Relaxed structures: R-3c LaAlO3(10-14) on I-42d CuGaS2(110)

2 cells of LaAlO3(10-14) on 2 of CuGaS2(110), with [20-2-1] along [1-10]; the film is strained by −0.7% and −2.2% in the plane and +0.7% along its normal. The learned potential PET-MAD placed the film on the substrate, for up to three pairs of terminations. DFT then relaxed up to 6 Å on each side of the interface, with the rest of the substrate held and the rest of the film rigid, and the same atoms of each slab alone.

The strained slab of R-3c LaAlO3(10-14) alone (28 Al, 28 La and 84 O atoms), relaxed in r2SCAN+rVV10:
140
Lattice="4.3727 6.0972 0 -8.5019 6.0972 0 0 0 32" pbc="T T F"
O 0.957 3.926 6.875
O -3.294 6.975 6.875
O 1.57 8.106 6.875
O -2.681 11.154 6.875
La -0.927 2.959 7.838
La -5.178 6.008 7.838
La 1.257 6.01 7.836
O -0.852 7.524 7.848
La -2.994 9.058 7.836
O -5.103 10.573 7.848
O -3.067 4.496 7.855
O -7.318 7.545 7.855
Al 2.126 3.085 7.983
Al -2.125 6.133 7.983
Al 0.396 8.94 7.983
Al -3.855 11.989 7.983
O -0.836 5.183 9.04
O 3.332 6.805 9.04
O -5.087 8.232 9.04
O -0.919 9.854 9.04
O -3.174 2.3 9.477
O 1.356 3.675 9.477
O -7.425 5.348 9.477
O -2.895 6.723 9.477
O -0.881 2.936 10.594
La -3.05 4.491 10.628
Al 0.18 4.484 10.608
O -5.132 5.984 10.594
O 1.22 6.046 10.604
La -7.301 7.539 10.628
Al -4.07 7.532 10.608
La -0.863 7.539 10.629
Al 2.346 7.548 10.608
O -3.031 9.095 10.604
La -5.114 10.588 10.629
Al -1.905 10.597 10.608
O -0.967 5.24 11.896
O 3.433 6.71 11.897
O -5.218 8.289 11.896
O -0.818 9.758 11.897
O -2.994 2.221 12.029
O 1.214 3.809 12.03
O -7.245 5.269 12.029
O -3.037 6.857 12.03
Al -4.14 2.97 13.31
La -0.925 2.974 13.311
O -3.124 4.551 13.315
Al -8.391 6.018 13.31
La -5.176 6.022 13.311
Al -1.954 6.018 13.31
La 1.268 6.017 13.311
O -0.784 7.485 13.303
O -7.375 7.599 13.315
Al -6.204 9.066 13.31
La -2.983 9.065 13.311
O -5.035 10.534 13.303
O -2.994 2.228 14.595
O 1.235 3.826 14.597
O -7.245 5.277 14.595
O -3.016 6.875 14.597
O -0.977 5.228 14.712
O 3.421 6.681 14.714
O -5.228 8.277 14.712
O -0.83 9.73 14.714
O -0.849 2.907 15.992
La -3.048 4.487 16
Al 0.167 4.488 15.999
O -5.1 5.955 15.992
O 1.183 6.069 16.004
La -7.299 7.535 16
Al -4.083 7.537 15.999
La -0.868 7.541 16
Al 2.354 7.536 15.999
O -3.068 9.118 16.004
La -5.119 10.589 16
Al -1.897 10.585 15.999
O -3.081 2.296 17.286
O 1.313 3.747 17.283
O -7.332 5.345 17.286
O -2.938 6.795 17.283
O -0.895 5.151 17.403
O 3.331 6.747 17.4
O -5.146 8.2 17.403
O -0.92 9.796 17.4
La -0.933 2.962 18.689
O -3.133 4.539 18.693
La -5.184 6.011 18.689
Al -1.962 6.006 18.687
La 1.26 6.005 18.688
O -0.792 7.474 18.68
O -7.384 7.588 18.693
Al -6.213 9.055 18.687
La -2.991 9.054 18.688
Al 0.224 9.055 18.687
O -5.043 10.522 18.68
Al -4.027 12.104 18.687
O -0.88 5.166 19.962
O 3.33 6.754 19.963
O -5.131 8.215 19.962
O -0.921 9.803 19.963
O -3.094 2.266 20.084
O 1.302 3.74 20.086
O -7.345 5.315 20.084
O -2.949 6.789 20.086
O -0.876 2.925 21.374
La -3.053 4.485 21.355
Al 0.16 4.489 21.381
O -5.127 5.973 21.374
O 1.212 6.045 21.385
La -7.304 7.534 21.355
Al -4.091 7.538 21.381
La -0.867 7.533 21.355
Al 2.36 7.528 21.38
O -3.039 9.093 21.385
La -5.118 10.582 21.355
Al -1.891 10.576 21.38
O -1.02 5.289 22.512
O 3.5 6.671 22.511
O -5.271 8.338 22.512
O -0.751 9.72 22.511
O -2.993 2.181 22.932
O 1.183 3.796 22.93
O -7.244 5.23 22.932
O -3.068 6.845 22.93
Al -1.788 5.893 24.004
Al 4.316 6.133 24.004
Al -6.039 8.941 24.004
Al 0.065 9.182 24.004
La -0.916 2.971 24.137
O -3.069 4.508 24.147
La -5.167 6.019 24.137
La 1.267 6.022 24.135
O -0.837 7.524 24.141
O -7.32 7.557 24.147
La -2.984 9.071 24.135
O -5.088 10.572 24.141
O -0.611 5.042 25.115
O 3.129 6.974 25.113
O -4.861 8.09 25.115
O -1.122 10.022 25.113
